Relaxed structures: F-43m GaAs(100) on Fm-3m RbF(100)

2 cells of GaAs(100) on 2 of RbF(100), with [001] along [001]; the film is strained by −1.1% and −1.1% in the plane and +1.0% along its normal. The learned potential PET-MAD placed the film on the substrate, for up to three pairs of terminations. DFT then relaxed up to 6 Å on each side of the interface, with the rest of the substrate held and the rest of the film rigid, and the same atoms of each slab alone.

The strained slab of F-43m GaAs(100) alone (16 As and 16 Ga atoms), relaxed in r2SCAN+rVV10:
32
Lattice="3.9514 3.9514 0 -3.9514 3.9514 0 0 0 33.6" pbc="T T F"
Ga -1.906 1.968 6.548
As 2.046 3.64 6.698
As -1.905 4.248 6.697
Ga -3.881 3.944 8.226
Ga 0.07 3.944 8.225
As 0.065 1.968 9.673
As 0.074 5.92 9.673
Ga -1.906 1.969 11.098
Ga -1.906 5.921 11.093
As -1.908 3.945 12.52
As 2.043 3.945 12.52
Ga -3.884 3.945 13.947
Ga 0.067 3.945 13.947
As 0.067 1.97 15.373
As 0.067 5.921 15.373
Ga -1.908 1.97 16.8
Ga -1.908 5.921 16.8
As -1.908 3.945 18.226
As 2.043 3.945 18.226
Ga -3.884 3.945 19.653
Ga 0.067 3.945 19.653
As 0.067 1.97 21.079
As 0.067 5.921 21.079
Ga -1.908 1.97 22.506
Ga -1.908 5.921 22.506
As -1.908 3.948 23.922
As 2.044 3.943 23.923
Ga -3.883 3.946 25.382
Ga 0.067 3.943 25.382
As -0.239 1.97 26.899
As 0.374 5.92 26.901
Ga -1.908 5.92 27.005

The interface (16 As, 14 F, 16 Ga and 14 Rb atoms), relaxed in r2SCAN+rVV10:
60
Lattice="3.9514 3.9514 0 -3.9514 3.9514 0 0 0 57.6" pbc="T T F"
Rb 0 0.001 7.174
F 1.975 1.975 7.227
Rb 0 3.952 7.174
F 1.975 5.926 7.227
F 0.001 0.005 9.949
F 0.001 3.956 9.949
Rb -1.966 1.984 9.979
Rb -1.966 5.936 9.979
Rb 0 0 12.774
F -1.976 1.976 12.774
F 1.976 1.976 12.774
Rb 0 3.951 12.774
F 0 0 15.568
Rb -1.976 1.976 15.568
Rb 1.976 1.976 15.568
F 0 3.951 15.568
Rb 0 0 18.362
F -1.976 1.976 18.362
F 1.976 1.976 18.362
Rb 0 3.951 18.362
Rb -1.967 1.979 21.163
Rb 1.966 1.98 21.166
F 0 3.965 21.171
F 0 7.897 21.171
F -1.937 1.986 23.935
F 1.943 1.986 23.936
Rb 0.002 3.997 23.956
Rb 0.003 7.878 23.953
As -0.013 1.979 26.945
Ga -1.484 2.029 28.748
Ga 1.459 2.029 28.748
As -1.981 4.005 30.102
As 1.958 4.004 30.102
Ga -0.012 0.03 31.543
Ga -0.011 4.019 31.555
As -0.012 2.023 32.966
As -0.012 5.979 32.983
Ga -1.987 2.026 34.397
Ga 1.964 2.026 34.397
As -1.987 4.002 35.823
As 1.964 4.002 35.823
Ga -0.012 0.051 37.25
Ga -0.012 4.002 37.25
As -0.012 2.026 38.676
As -0.012 5.978 38.676
Ga -1.987 2.026 40.103
Ga 1.964 2.026 40.103
As -1.987 4.002 41.529
As 1.964 4.002 41.529
Ga -0.012 0.051 42.956
Ga -0.012 4.002 42.956
As -0.012 2.026 44.382
As -0.012 5.978 44.382
Ga -1.967 2.029 45.808
Ga 1.943 2.03 45.813
As -1.991 4.002 47.256
As 1.958 4.007 47.259
Ga -0.018 4.487 48.606
Ga -0.016 7.468 48.599
As -0.048 5.982 50.396

The strained slab of F-43m GaAs(100) alone (16 As and 16 Ga atoms), relaxed in r2SCAN+rVV10:
32
Lattice="3.9514 3.9514 0 -3.9514 3.9514 0 0 0 38.4" pbc="T T F"
As -0.008 1.975 7.476
Ga -1.482 2.029 9.27
Ga 1.463 2.029 9.272
As -1.979 4.005 10.626
As 1.961 4.005 10.627
Ga -0.009 0.03 12.069
Ga -0.01 4.019 12.079
As -0.01 2.022 13.491
As -0.01 5.979 13.509
Ga -1.986 2.025 14.922
Ga 1.965 2.025 14.922
As -1.986 4.001 16.349
As 1.965 4.001 16.349
Ga -0.011 0.05 17.775
Ga -0.011 4.001 17.775
As -0.011 2.025 19.202
As -0.011 5.977 19.202
Ga -1.986 2.025 20.628
Ga 1.965 2.025 20.628
As -1.986 4.001 22.055
As 1.965 4.001 22.055
Ga -0.011 0.05 23.481
Ga -0.011 4.001 23.481
As -0.011 2.025 24.908
As -0.011 5.977 24.908
Ga -1.966 2.028 26.334
Ga 1.944 2.029 26.338
As -1.99 4.001 27.782
As 1.959 4.006 27.785
Ga -0.017 4.486 29.132
Ga -0.015 7.468 29.125
As -0.047 5.981 30.922
